Relaxed structures: amorphous In50Sn29Zn21 oxide

A learned potential made each cell by melting and quenching, and DFT then relaxed it at 0 K.

A cell of the glass, with its volume free (In20O62Sn12Zn8), relaxed in r2SCAN+rVV10:
102
Lattice="10.9151 0 0 0 10.9151 0 0 0 10.9151" pbc="T T T"
Zn 5.351 10.645 0.076
O 2.791 4.21 0.222
O 7.292 6.353 0.174
O 10.355 0.408 0.305
Sn 10.896 7.752 0.454
In 8.389 10.201 0.457
Sn 8.828 5.13 0.714
O 3.91 7.627 0.766
O 4.856 1.494 0.899
O 6.407 9.4 1.211
In 7.213 2.168 1.306
O 9.264 8.584 1.305
In 5.873 7.341 1.412
Sn 1.2 0.054 1.509
O 5.19 5.072 1.463
O 1.198 8.931 1.553
O 2.242 1.804 1.779
O 10.156 6.253 1.827
O 8.104 0.463 2.241
O 8.243 3.919 2.18
In 3.185 4.728 2.318
O 3.111 10.41 2.365
Sn 2.95 8.359 2.504
Sn 4.154 1.379 2.798
O 1.117 4.101 2.821
O 2.218 6.542 2.818
O 6.021 2.464 3.099
O 7.014 6.692 3.147
Zn 6.241 9.93 3.086
O 0.123 0.711 3.154
In 6.511 4.554 3.195
In 8.914 7.705 3.22
O 4.887 8.246 3.246
In 0.447 5.803 3.673
O 3.399 2.994 3.769
Sn 9.225 10.895 3.846
In 1.305 2.334 3.88
O 10.373 9.148 3.852
O 4.631 5.339 3.97
O 5.145 0.224 4.147
O 7.78 9.383 4.175
O 9.616 6.303 4.625
O 2.427 8.651 4.554
Sn 5.489 6.985 4.748
O 8.447 1.501 4.935
Zn 3.84 10.063 5.104
O 2.179 0.688 5.173
O 7.001 4.268 5.242
In 6.566 2.143 5.303
In 0.831 9.86 5.339
O 0.113 2.83 5.531
Zn 3.967 4.082 5.461
O 1.46 5.803 5.637
O 7.015 7.214 5.967
O 4.552 8.343 5.964
O 9.844 10.545 5.997
O 4.757 2.395 6.246
In 8.392 5.58 6.185
In 8.274 9.015 6.241
Sn 2.752 7.296 6.324
Zn 9.796 1.605 6.382
O 4.264 5.861 6.396
O 2.521 3.348 6.745
Sn 0.793 4.262 6.785
O 1.158 8.44 6.867
Sn 2.976 1.398 7.021
O 6.791 10.254 7.025
O 3.623 10.408 7.078
O 9.788 4.394 7.295
O 9.158 7.502 7.368
O 7.044 2.37 7.751
Zn 5.635 5.921 7.768
O 1.27 0.393 7.876
In 5.193 9.167 7.889
Zn 5.254 3.066 8.148
O 7.473 5.363 8.174
In 0.079 7.331 8.29
O 9.512 1.564 8.411
O 1.162 5.452 8.416
O 3.101 7.675 8.354
In 7.61 0.469 8.558
O 3.945 1.83 8.792
In 8.504 3.581 8.758
O 5.85 7.497 8.909
In 2.383 9.68 8.926
O 4.688 4.82 9.162
In 7.905 7.372 9.206
O 8.279 9.493 9.375
Sn 0.236 1.003 9.481
O 1.236 2.736 9.457
O 4.344 9.879 9.646
O 0.541 8.834 9.681
In 3.491 6.464 10.002
O 9.751 6.64 10.035
Sn 0.982 4.562 10.266
O 1.954 0.277 10.505
O 10.028 3.967 10.53
O 7.113 0.801 10.56
In 3.123 2.139 10.645
O 7.463 3.633 10.606
Zn 5.912 4.762 10.624
O 1.458 6.427 10.855

A cell of the glass, with its volume free (In20O62Sn12Zn8), relaxed in r2SCAN+rVV10:
102
Lattice="10.9281 0 0 0 10.9281 0 0 0 10.9281" pbc="T T T"
O 4.817 6.112 0.048
O 8.323 8.667 0.099
O 3.381 3.326 0.165
In 6.851 7.136 0.236
In 5.679 9.933 0.258
O 8.657 2.857 0.736
O 0.681 3.728 0.774
Zn 0.318 5.668 0.832
Zn 10.136 8.793 0.761
O 7.22 0.314 1.149
In 10.636 1.868 1.256
O 4.326 0.118 1.618
Zn 4.018 6.732 1.66
O 5.794 8.353 1.663
O 6.003 3.879 1.836
Sn 7.966 4.387 1.836
Sn 2.325 3.577 2.007
O 0.069 7.323 1.952
In 5.454 1.76 2.141
O 1.628 1.616 2.162
O 2.346 5.578 2.206
O 10.07 10.206 2.161
O 7.72 6.503 2.263
O 2.902 8.135 2.276
O 9.808 4.745 2.513
Sn 8.317 0.073 2.781
O 9.433 1.757 3.035
Zn 9.479 6.653 3.03
O 3.943 3.009 3.188
In 3.604 9.785 3.232
Sn 1.499 7.112 3.386
O 5.025 6.434 3.484
Sn 6.626 7.763 3.469
O 6.644 0.918 3.738
O 7.836 9.365 3.815
Zn 10.901 9.954 3.837
O 1.16 3.643 3.932
O 7.557 3.971 3.902
In 5.401 4.44 3.875
In 1.887 1.675 4.289
In 9.915 3.498 4.253
O 1.542 8.957 4.268
O 5.21 8.877 4.444
O 3.423 0.35 4.607
O 10.517 6.768 4.609
O 0.231 0.592 5.005
Zn 7.219 2.339 4.951
O 2.331 6.301 5.085
O 7.553 6.913 5.184
Zn 6.345 10.281 5.217
In 4.183 7.199 5.501
O 10.063 9.29 5.64
O 8.95 2.242 5.792
O 5.05 5.041 5.828
In 1.621 4.504 5.944
O 2.667 2.544 6.111
O 10.53 4.302 6.132
Sn 9.364 7.432 6.136
O 5.9 2.377 6.3
Sn 9.709 0.288 6.415
In 1.277 8.846 6.404
O 3.304 8.926 6.381
O 7.7 0.01 6.491
In 3.291 0.47 6.722
O 5.236 10.503 6.981
In 6.644 5.941 7.122
In 4.322 3.496 7.161
O 0.166 7.36 7.413
Sn 9.439 3.261 7.54
O 4.971 7.109 7.459
Sn 6.369 1.07 7.75
O 10.575 1.569 7.746
O 8.308 4.929 7.681
O 8.126 7.546 7.701
O 1.59 10.551 7.65
O 2.546 4.558 7.914
O 9.746 10.081 8.175
O 4.356 1.696 8.341
In 4.402 8.989 8.301
O 7.82 2.311 8.595
O 5.31 4.671 8.653
O 2.675 7.839 8.803
In 8.086 9.132 9.016
O 10.37 3.975 9.145
In 3.694 6.061 9.096
Sn 0.302 0.141 9.179
Sn 0.804 7.448 9.37
O 6.952 10.912 9.405
Zn 9.025 5.383 9.491
In 1.432 3.711 9.649
O 6.062 8.413 9.634
O 1.567 1.549 9.929
O 4.044 10.266 9.927
O 1.766 5.806 10.199
O 0.501 9.267 10.233
In 3.623 1.285 10.352
O 10.153 6.681 10.352
Sn 7.877 1.481 10.469
O 9.823 0.765 10.58
In 5.489 4.106 10.66
O 5.817 2.037 10.818
O 7.533 5.166 10.823

A cell of the glass, with its volume free (In20O63Sn12Zn9), relaxed in r2SCAN+rVV10:
104
Lattice="10.9911 0 0 0 10.9911 0 0 0 10.9911" pbc="T T T"
O 1.438 3.65 0.066
O 6.26 7.31 0.142
O 1.74 9.836 0.198
In 4.104 6.717 0.302
O 10.511 8.487 0.457
O 4.28 9.369 0.493
O 3.708 1.514 0.659
O 6.602 2.886 0.924
Sn 8.316 4.173 0.954
O 9.924 5.377 1.039
O 1.815 6.906 1.031
O 6.719 10.657 1.009
O 3.958 4.746 1.096
Sn 10.978 10.4 1.116
Zn 0.824 5.137 1.21
O 0.567 1.427 1.453
Zn 9.569 7.173 1.566
O 9.238 0.219 1.925
In 2.383 2.525 1.887
O 8.084 8.149 2.219
O 4.496 7.049 2.337
O 7.4 5.237 2.437
Zn 4.36 9.213 2.399
O 8.793 3.068 2.668
Sn 7.718 10.079 2.705
O 1.81 4.37 2.758
In 1.544 7.893 2.857
O 0.673 9.819 2.922
In 6.408 2.552 2.986
Sn 3.74 5.179 3.097
In 6.53 7.004 3.1
O 4.316 3.183 3.177
In 10.449 1.959 3.252
O 10.698 6.952 3.36
O 5.993 9.211 3.487
O 6.865 0.665 3.778
O 1.626 1.738 3.835
O 3.085 8.947 3.839
O 3.988 0.461 4.12
O 2.432 6.382 4.209
In 8.571 4.637 4.266
Zn 0.775 5.44 4.323
O 8.971 9.763 4.271
In 1.972 10.712 4.37
O 10.576 4.039 4.637
O 5.079 5.864 4.558
Zn 3.405 2.254 4.688
O 6.966 3.466 4.735
O 7.865 6.646 4.885
In 9.568 7.896 4.869
Zn 3.927 7.53 5.05
Sn 5.543 10.683 5.081
O 9.833 1.542 5.188
O 5.359 8.819 5.939
In 8.825 10.948 5.941
O 3.933 3.352 6.105
In 5.754 4.378 6.078
O 1.214 9.857 6.114
O 10.888 6.857 6.198
Zn 6.905 7.656 6.45
O 6.894 0.233 6.531
In 10.667 2.954 6.466
O 1.355 1.626 6.725
O 8.558 8.811 6.715
O 4.396 0.398 6.849
Zn 1.281 8.023 6.812
O 9.008 4.422 6.92
O 3.151 7.598 6.881
O 5.977 6.098 7.336
O 6.528 3.131 7.557
In 4.322 9.312 7.72
O 9.954 10.969 7.73
In 2.906 2.576 7.754
In 9.959 5.991 7.867
Sn 1.002 10.905 7.861
Sn 5.88 1.27 8.03
O 2.29 4.56 7.952
In 3.712 6.032 8.116
O 10.638 3.275 8.593
O 0.269 8.841 8.586
Sn 9.242 9.172 8.598
In 8.341 3.278 8.685
O 2.633 9.947 8.674
O 8.521 7.187 8.787
O 5.798 8.245 8.786
O 7.545 1.376 9.125
O 4.438 2.293 9.109
O 1.804 1.222 9.34
Sn 6.675 6.398 9.323
Zn 1.122 4.598 9.435
O 0.297 6.301 9.427
O 5.144 10.748 9.418
O 4.926 5.314 9.695
O 2.975 7.336 9.653
O 7.706 4.813 10.026
O 8.005 9.731 9.973
O 10.284 0.154 10.35
Sn 1.156 7.962 10.306
In 0.139 2.109 10.39
Sn 3.266 10.974 10.395
Sn 6.128 9.297 10.569
O 9.147 2.706 10.818
In 4.855 3.342 10.839
In 8.256 0.741 10.953
